Relaxed structures: amorphous Al87Zr13 oxynitride with 41% N

A learned potential made each cell by melting and quenching, and DFT then relaxed it at 0 K.

A cell of the glass, with its volume free (Al37N23O33Zr6), relaxed in r2SCAN+rVV10:
99
Lattice="10.3781 0 0 0 10.3781 0 0 0 10.3781" pbc="T T T"
N 4.709 4.373 0.083
N 8.066 2.78 0.169
N 3.093 7.044 0.246
Al 3.067 5.186 0.308
O 5.618 1.317 0.431
Al 5.962 5.723 0.411
Al 7.422 8.363 0.434
Al 1.285 0.429 0.509
Al 1.33 7.647 0.786
N 8.025 10.107 0.939
N 2.92 1.125 0.972
Al 8.951 1.422 1.001
O 0.272 1.821 1.104
N 5.941 7.48 1.129
O 10.106 4.594 1.183
O 7.483 5.106 1.151
Al 4.161 8.219 1.285
O 8.77 7.568 1.424
Zr 4.082 2.801 1.529
N 0.799 9.33 1.516
Al 6.629 0.716 1.799
Al 0.851 3.39 1.836
N 2.502 4.203 1.794
Al 9.383 9.178 1.892
Al 7.503 3.449 2.045
O 8.051 1.708 2.522
N 1.199 6.76 2.469
O 5.873 3.125 2.599
Al 2.839 0.466 2.741
Zr 9.464 6.002 2.682
O 4.403 6.103 2.754
N 3.443 9.077 2.763
Al 5.96 6.855 2.912
Al 2.717 5.645 2.996
O 8.607 4.098 3.287
N 5.904 0.442 3.387
N 3.591 2.068 3.537
O 0.668 3.123 3.65
Zr 1.098 8.532 3.736
O 9.39 9.188 3.653
O 5.968 8.313 3.875
O 7.296 6.322 4.016
Al 4.726 9.53 3.976
O 1.68 0.139 4.112
Al 5.38 2.198 4.15
Al 2.326 3.1 4.4
Al 9.413 3.042 4.48
Zr 7.754 0.186 4.584
N 2.667 4.906 4.717
N 9.996 6.249 4.652
O 9.199 1.406 5.003
O 5.569 3.95 5.196
Al 8.37 5.681 5.344
O 2.079 7.597 5.35
Al 6.478 7.575 5.38
Al 1.253 5.946 5.498
Al 4.299 5.102 5.615
O 4.769 6.827 5.633
N 6.36 1.537 5.67
Al 2.329 0.436 5.75
N 4.007 9.828 5.756
O 2.337 2.232 5.981
N 8.58 3.938 5.991
Al 6.844 3.194 6.234
N 6.988 9.229 6.195
Al 3.597 8.064 6.372
Al 5.574 0.118 6.609
O 7.326 6.524 6.578
O 1.028 10.341 6.858
N 1.003 5.1 7.075
Al 9.775 4.172 7.385
O 4.031 4.585 7.37
O 9.699 8.36 7.423
Al 8.185 9.318 7.62
Zr 2.333 3.332 7.769
O 2.519 8.305 7.828
Al 10.329 0.973 7.902
O 0.272 2.687 7.949
O 4.881 7.774 7.913
O 6.441 3.241 7.988
N 8.539 0.67 8.105
Al 6.487 7.103 8.062
Al 0.892 8.906 8.153
O 5.464 0.45 8.364
Al 5.21 4.318 8.674
O 3.393 2.045 8.829
N 9.323 5.3 8.829
Al 0.848 5.746 8.795
Al 9.238 7.199 8.784
O 6.267 5.702 9.031
N 7.661 8.121 9.018
Zr 7.065 1.61 9.062
Al 3.652 8.014 9.13
O 0.74 0.035 9.263
O 1.966 4.593 9.472
N 0.549 7.442 9.491
Al 4.194 0.713 9.785
O 4.088 9.356 10.174
Al 8.787 4.459 10.344

A cell of the glass, with its volume free (Al39N23O34Zr5), relaxed in r2SCAN+rVV10:
101
Lattice="10.4299 0 0 0 10.4299 0 0 0 10.4299" pbc="T T T"
Al 2.813 0.891 0.025
Al 10.123 2.598 0.005
Al 5.652 0.014 0.116
N 8.996 4.155 0.188
Al 2.887 3.788 0.302
N 7.045 9.178 0.292
O 1.097 3.684 0.44
Al 1.719 7.341 0.578
N 9.335 1.074 0.714
N 4.868 4.33 0.71
N 4.223 0.498 1.148
O 1.48 0.985 1.116
Al 0.244 5.104 1.053
Al 0.276 10.129 1.095
Zr 5.118 2.455 1.621
O 1.405 8.721 1.595
O 1.899 5.959 1.659
N 5.177 7.806 1.712
O 3.085 2.853 1.84
Al 5.36 5.869 1.76
Al 8.138 4.232 1.876
Al 6.832 8.706 2.115
O 7.651 2.552 2.362
Al 9.225 1.446 2.543
Al 1.913 1.811 2.71
N 9.718 5.13 2.673
N 6.944 5.416 2.69
O 6.305 10.345 2.687
O 10.103 10.141 2.756
O 0.208 2.512 2.926
Zr 4.192 9.641 2.965
O 4.284 5.469 3.133
Al 2.678 6.148 3.245
N 7.936 8.127 3.442
Al 8.5 6.327 3.474
Al 1.395 9.056 3.459
Al 6.814 1.39 3.609
N 2.349 0.215 3.709
N 5.214 2.231 3.659
Al 0.324 4.086 3.856
N 2.863 7.89 3.853
Al 9.037 9.529 4.084
N 8.452 0.933 4.249
Al 5.728 5.129 4.21
O 2.241 2.726 4.363
O 1.643 5.229 4.417
O 0.147 8.578 4.592
Al 4.001 2.762 4.869
O 4.984 9.469 4.854
O 5.774 6.746 5.129
Al 2.009 1.166 5.323
O 9.842 3.62 5.317
O 6.939 4.168 5.258
Al 7.296 7.665 5.326
N 8.771 6.415 5.415
Al 9.233 1.896 5.55
N 4.303 4.471 5.567
Zr 3.905 7.677 5.64
O 8.463 9.14 5.82
Al 2.531 4.844 5.944
Al 9.896 7.812 6.006
Al 8.525 4.707 6.215
Al 4.596 0.036 6.341
N 0.408 1.234 6.302
N 3.567 1.561 6.304
Al 5.808 4.387 6.631
O 2.526 6.352 6.902
N 3.483 9.117 6.922
O 8.416 2.565 6.998
N 6.17 0.544 7.133
O 1.972 3.639 7.141
O 6.787 8.066 7.141
Al 7.453 9.706 7.188
Al 0.259 3.058 7.328
O 7.212 5.167 7.464
N 0.157 8.434 7.57
O 9.857 4.645 7.656
Al 3.475 2.718 7.794
Zr 0.307 0.032 8.01
N 5.229 3.445 8.099
Zr 6.841 2.042 8.221
Al 6.961 6.712 8.236
O 8.527 0.045 8.407
Al 2.09 6.197 8.631
Al 3.246 9.042 8.663
O 0.154 2.082 8.815
O 8.517 6.823 9.035
Al 9.982 7.769 9.128
Al 9.343 5.248 9.217
O 2.086 10.299 9.163
O 3.077 4.934 9.317
N 5.594 6.501 9.335
Al 4.914 4.845 9.402
O 3.159 2.344 9.533
O 4.765 9.351 9.466
O 2.689 7.63 9.557
N 0.5 6.323 9.869
O 6.431 1.532 10.172
O 9.963 9.186 10.172
Al 8.421 10.248 10.202
Al 5.564 7.975 10.325

A cell of the glass, with its volume free (Al37N23O33Zr6), relaxed in r2SCAN+rVV10:
99
Lattice="10.3792 0 0 0 10.3792 0 0 0 10.3792" pbc="T T T"
O 2.401 3.485 0.128
Al 8.881 6.037 0.1
N 4.707 1.303 0.22
Al 9.535 9.054 0.35
O 9.863 1.808 0.537
Al 5.578 6.033 0.667
N 1.865 0.752 0.758
O 7.919 9.757 0.824
O 4.91 4.273 0.851
O 6.69 7.561 0.934
O 7.221 5.209 1.004
Al 9.834 3.43 1.133
Al 6.945 3.45 1.24
Al 2.85 7.766 1.389
Al 2.022 2.407 1.559
O 4.329 6.788 1.732
O 9.178 6.442 1.898
O 1.645 6.558 1.918
O 0.106 8.938 1.852
Al 4.941 1.162 2.067
Al 6.924 8.876 2.114
O 8.44 3.267 2.185
Al 1.421 10.098 2.222
O 5.972 2.593 2.414
N 0.787 3.484 2.422
N 2.944 9.174 2.539
N 3.503 2.195 2.709
Al 4.623 3.769 2.703
Al 7.637 5.999 2.715
Al 0.157 7.284 2.772
Al 1.643 5.056 2.97
N 5.757 10.109 2.957
O 5.907 5.175 3.242
Al 4.494 6.274 3.412
O 7.336 7.661 3.43
O 8.606 0.297 3.663
N 0.779 0.796 3.746
Zr 9.475 2.309 3.688
N 3.376 4.834 3.722
Al 4.215 9.278 3.825
O 0.496 5.91 3.967
O 8.283 5.196 4.148
Al 6.959 0.348 4.349
O 0.028 8.305 4.344
Zr 2.589 1.527 4.433
O 4.427 7.612 4.532
Al 9.962 9.977 4.485
O 7.241 2.097 4.718
Al 9.778 5.368 5.21
N 3.528 10.326 5.226
Zr 7.146 3.993 5.298
Al 7.388 7.638 5.278
N 9.628 3.398 5.378
Al 3.596 4.307 5.519
N 6.851 9.401 5.578
O 5.156 3.496 5.87
N 2.451 2.912 5.972
N 6.364 6.29 6.12
Al 10.265 8.017 6.144
N 8.928 6.793 6.23
Al 4.764 7.063 6.242
O 9.792 9.801 6.294
Al 0.693 3.423 6.499
O 0.769 5.178 6.454
O 3.481 5.807 6.511
Zr 2.789 9.565 6.956
Al 6.075 9.737 7.143
Al 1.915 6.193 7.238
N 1.398 7.942 7.192
Al 7.634 5.929 7.418
N 4.521 8.53 7.378
Al 5.751 2.914 7.496
N 7.39 3.951 7.505
Al 2.759 2.353 7.742
O 5.928 1.129 7.754
Al 8.976 10.086 7.892
N 1.042 2.944 8.235
N 2.703 0.634 8.399
O 8.839 1.429 8.406
O 4.229 3.212 8.415
N 7.362 9.335 8.459
Al 8.458 3.138 8.867
O 1.701 5.941 8.962
O 7.792 6.522 9.073
Al 1.025 7.939 9.134
N 10.312 9.63 9.123
Al 4.209 8.05 9.155
Al 1.098 4.355 9.432
O 5.243 6.678 9.421
Zr 0.626 1.148 9.454
Al 6.743 7.929 9.535
Zr 6.632 0.57 9.74
N 9.637 4.39 9.948
O 5.262 9.296 9.906
N 2.663 8.456 10.005
O 7.138 2.651 10.051
O 9.988 7.396 10.107
Al 3.313 0.022 10.165
Al 4.138 3.056 10.182

A cell of the glass, with its volume free (Al38N24O33Zr6), relaxed in r2SCAN+rVV10:
101
Lattice="10.4617 0 0 0 10.4617 0 0 0 10.4617" pbc="T T T"
O 2.109 2.329 0.045
Al 1.552 9.293 0.012
Al 6.609 8.54 0.063
N 8.33 1.652 0.214
N 5.117 1.563 0.291
Al 9.58 0.302 0.595
N 4.337 4.462 0.643
O 8.202 9.261 0.666
O 3.149 9.736 0.653
Al 5.073 6.453 0.935
N 3.221 6.948 0.88
O 1.45 4.381 1.25
Al 10.047 7.301 1.437
O 0.533 8.907 1.384
Al 1.228 2.581 1.553
O 7.988 3.857 1.602
N 5.732 8.246 1.628
N 10.225 1.572 1.882
Al 2.109 5.896 2.036
Al 4.077 8.884 2.033
Al 5.312 1.335 2.13
Al 8.35 2.096 2.085
O 5.809 5.568 2.372
N 8.526 6.793 2.397
O 6.971 0.836 2.483
Al 4.502 4.345 2.457
Al 7.501 5.246 2.64
Zr 7.61 8.64 2.671
O 4.195 0.143 2.865
O 2.309 2.279 2.949
N 0.729 6.833 2.871
Al 1.413 8.568 2.986
O 5.064 2.823 3.178
N 3.078 5.054 3.402
O 3.13 8.144 3.351
N 9.115 9.889 3.503
Al 10.337 0.982 3.596
Al 2.829 0.77 3.852
O 8.56 2.106 3.89
Al 9.629 6.169 3.865
N 1.311 10.145 3.957
Al 7.576 0.381 4.227
O 10.408 4.589 4.275
O 6.555 9.217 4.341
N 7.87 5 4.427
Zr 1.754 3.659 4.515
Al 9.005 3.518 4.915
Zr 3.172 6.558 4.866
N 0.419 2.136 5.001
Al 5.054 2.538 4.958
O 6.339 1.371 5.098
O 9.515 7.328 5.196
N 5.112 6.781 5.279
Zr 10.203 9.326 5.304
N 3.394 1.689 5.52
Al 6.396 5.471 5.469
Al 5.592 8.505 5.6
O 5.683 3.835 5.977
N 1.636 7.62 6.022
N 8.405 10.39 5.979
O 2.618 4.745 6.063
Al 1.44 1.467 6.341
O 4.288 9.54 6.252
Al 7.487 1.418 6.485
Al 0.017 6.873 6.641
N 8.396 3.032 6.751
N 0.93 10.264 6.928
Al 4.345 0.753 6.973
O 6.512 8.277 7.179
Al 7.995 9.145 7.243
O 6.726 5.646 7.296
Zr 2.563 8.903 7.288
N 0.002 5.294 7.427
O 6.012 1.237 7.543
Al 6.841 3.889 7.47
O 9.617 8.337 7.486
Al 9.945 3.543 7.688
Al 2.309 4.171 7.702
N 1.167 2.655 7.766
Al 5.776 6.904 8.112
O 4.015 7.133 8.226
Al 10.148 9.932 8.267
N 3.238 0.445 8.443
O 8.364 10.241 8.592
O 3.683 3.575 8.724
Al 1.715 1.404 9.052
O 1.804 8.199 9.106
N 6.719 3.353 9.208
O 1.947 5.291 9.226
Al 0.062 5.496 9.241
Zr 6.852 1.036 9.513
O 9.642 3.956 9.481
Al 2.879 6.857 9.559
O 5.704 9.7 9.583
N 0.469 0.139 9.758
Al 5.037 3.281 9.913
O 6.196 6.909 9.862
Al 4.192 0.154 9.98
Al 8.194 3.45 10.313
O 10.137 6.728 10.31
Al 2.695 4.043 10.375

A cell of the glass, with its volume free (Al39N23O34Zr5), relaxed in r2SCAN+rVV10:
101
Lattice="10.3928 0 0 0 10.3928 0 0 0 10.3928" pbc="T T T"
Al 7.062 5.498 0.004
Al 3.243 5.474 0.132
N 1.913 1.272 0.163
Al 5.102 7.667 0.174
N 0.981 8.93 0.275
Al 2.564 9.972 0.568
Al 7.92 1.303 0.709
O 5.686 4.788 0.732
Al 0.298 2.122 0.818
N 9.555 0.648 0.986
N 3.022 3.936 0.996
O 3.654 6.95 1.014
O 8.331 5.775 1.233
Al 5.653 3.176 1.289
O 6.723 0.214 1.361
Al 7.696 9.026 1.423
Al 5.126 9.865 1.383
O 7.404 2.76 1.591
N 6.045 8.205 1.711
Al 0.313 9.072 2.094
N 3.506 9.72 2.237
O 10.228 2.687 2.511
Al 3.163 7.871 2.487
O 4.844 2.687 2.734
Al 3.23 3.614 2.695
N 8.939 8.49 2.692
N 1.377 7.725 2.938
Al 8.474 2.718 2.99
Zr 8.768 6.227 3.051
Al 5.973 7.623 3.432
N 1.034 10.319 3.356
O 2.73 5.161 3.514
O 2.617 2.186 3.653
O 10.386 5.19 3.708
Al 2.936 0.167 3.781
Al 0.044 1.354 3.761
O 6.82 6.105 3.763
O 4.273 7.265 3.843
Al 1.359 6.195 3.868
N 8.576 1.121 4.044
O 8.196 4.068 4.107
Al 8.57 9.535 4.252
O 4.736 0.509 4.533
Al 4.874 2.37 4.509
O 4.863 4.343 4.535
Al 1.05 8.861 4.583
Al 3.905 5.733 4.724
N 6.877 8.585 4.783
Al 6.582 4.601 4.862
Al 2.1 2.746 5.242
O 6.425 2.695 5.236
O 2.668 9.335 5.24
O 0.432 2.259 5.276
O 1.412 7.118 5.45
O 8.98 6.311 5.475
Al 7.902 1.877 5.631
N 9.898 9.149 5.559
Zr 9.981 4.278 5.708
O 1.8 4.354 5.761
O 3.667 2.355 5.886
Al 7.481 7.181 5.992
Zr 5.725 9.83 5.956
O 3.629 6.207 6.408
O 7.54 0.386 6.519
Al 2.868 7.944 6.452
N 6.492 5.664 6.562
N 8.548 3.081 6.907
Zr 10.149 7.247 6.991
Al 9.042 9.894 7.016
N 4.606 8.458 7.178
N 0.158 5.138 7.448
N 8.183 8.246 7.352
Al 3.881 2.03 7.541
Al 7.098 4.192 7.588
Zr 2.269 4.991 7.739
Al 5.177 6.573 7.773
O 2.749 0.496 7.948
O 5.188 0.72 7.862
O 5.635 3.211 7.946
O 1.693 7.774 7.901
N 10.049 0.508 8.308
Al 4.067 9.757 8.406
Al 9.126 2.2 8.51
N 2.643 3.032 8.454
Al 1.38 1.458 8.717
O 3.96 5.761 8.869
Al 5.993 1.857 8.958
O 7.945 4.641 9.1
Al 8.015 7.706 9.057
Al 9.835 4.935 9.188
N 9.673 6.872 9.159
O 7.626 1.643 9.392
N 6.339 6.947 9.39
Al 0.984 7.409 9.609
N 10.242 3.109 9.658
O 1.616 5.75 9.762
Al 9.911 9.96 9.976
N 4.26 9.373 10.144
O 8.321 9.054 10.153
Al 3.146 2.609 10.251
O 4.956 2.075 10.383

A cell of the glass, with its volume free (Al37N23O33Zr6), relaxed in r2SCAN+rVV10:
99
Lattice="10.4381 0 0 0 10.4381 0 0 0 10.4381" pbc="T T T"
Al 1.134 5.364 0.174
O 6.235 8.689 0.204
O 8.036 4.813 0.358
Al 2.522 1.485 0.717
O 3.888 2.645 0.733
O 3.173 7.987 0.671
N 3.684 0.123 1.131
Zr 10.212 8.484 1.149
Zr 7.804 1.232 1.211
O 8.176 7.373 1.205
O 6.417 2.772 1.536
N 5.562 5.909 1.456
Al 10.272 2.744 1.577
N 0.036 4.506 1.586
Al 6.76 4.464 1.594
O 2.317 5.674 1.643
Al 3.807 6.576 1.607
O 1.122 1.592 1.842
Al 9.069 5.81 1.788
Al 7.147 8.851 1.784
O 8.68 9.871 1.762
O 6.284 0.08 1.872
Al 2.963 9.171 2.142
Zr 4.864 1.574 2.469
N 9.039 2.008 2.738
N 1.14 9.235 2.75
Al 1.07 5.356 2.871
N 7.768 5.157 3.02
O 3.753 7.699 3.024
O 3.37 2.409 3.236
Al 6.291 6.362 3.156
N 10.091 6.614 3.295
Zr 0.14 0.525 3.495
N 6.534 8.266 3.459
O 3.943 10.088 3.764
Al 0.351 8.136 4.103
Al 8.175 2.83 4.183
Al 4.8 8.553 4.172
N 6.435 2.194 4.302
N 1.856 4.706 4.381
N 5.276 5.599 4.476
Al 2.484 2.969 4.589
Al 8.691 5.771 4.631
Al 7.77 8.754 4.81
N 9.577 9.43 4.773
N 1.588 1.317 4.926
Al 3.589 5.17 5.099
Al 3.127 0.301 5.206
Al 5.873 3.85 5.243
O 9.524 2.425 5.4
O 7.827 4.214 5.44
O 1.363 7.487 5.356
N 3.96 3.459 5.648
N 7.71 7.104 5.66
Al 6.434 1.151 5.839
Al 1.192 5.726 5.808
Al 5.913 6.656 5.94
N 4.734 8.101 6.021
O 7.46 10.111 6.087
N 9.886 5.536 6.235
N 4.677 0.709 6.25
Al 0.456 1.666 6.34
Al 2.671 7.79 6.53
O 2.682 9.577 6.452
Al 9.466 3.8 6.605
N 2.869 5.923 6.651
Al 9.271 9.776 6.663
Al 4.442 2.35 6.946
O 5.754 5.157 6.907
O 6.248 2.669 6.985
O 0.91 3.196 7.119
Al 8.768 6.73 7.149
Al 4.417 9.596 7.117
N 10.096 0.643 7.55
O 9.591 8.234 7.634
Al 6.889 4.229 7.895
O 8.499 3.541 8.089
Zr 4.009 5.204 8.237
O 2.086 7.93 8.314
O 7.69 6.044 8.393
O 3.741 2.834 8.463
Al 1.69 3.366 8.751
O 4.333 9.559 8.881
Al 0.431 8.174 8.964
N 4.765 6.819 9.109
Al 0.089 0.824 9.283
O 5.848 4.154 9.353
O 0.264 4.267 9.394
Al 3.47 8.076 9.409
O 2.532 4.796 9.537
O 1.558 1.813 9.646
Al 9.088 3.849 9.712
Al 5.011 2.666 9.846
O 6.011 1.19 9.89
Zr 6.555 6.678 10.071
N 0.198 9.661 10.051
N 0.229 6.935 10.345
O 9.357 2.14 10.411
Al 5.146 10.147 10.424
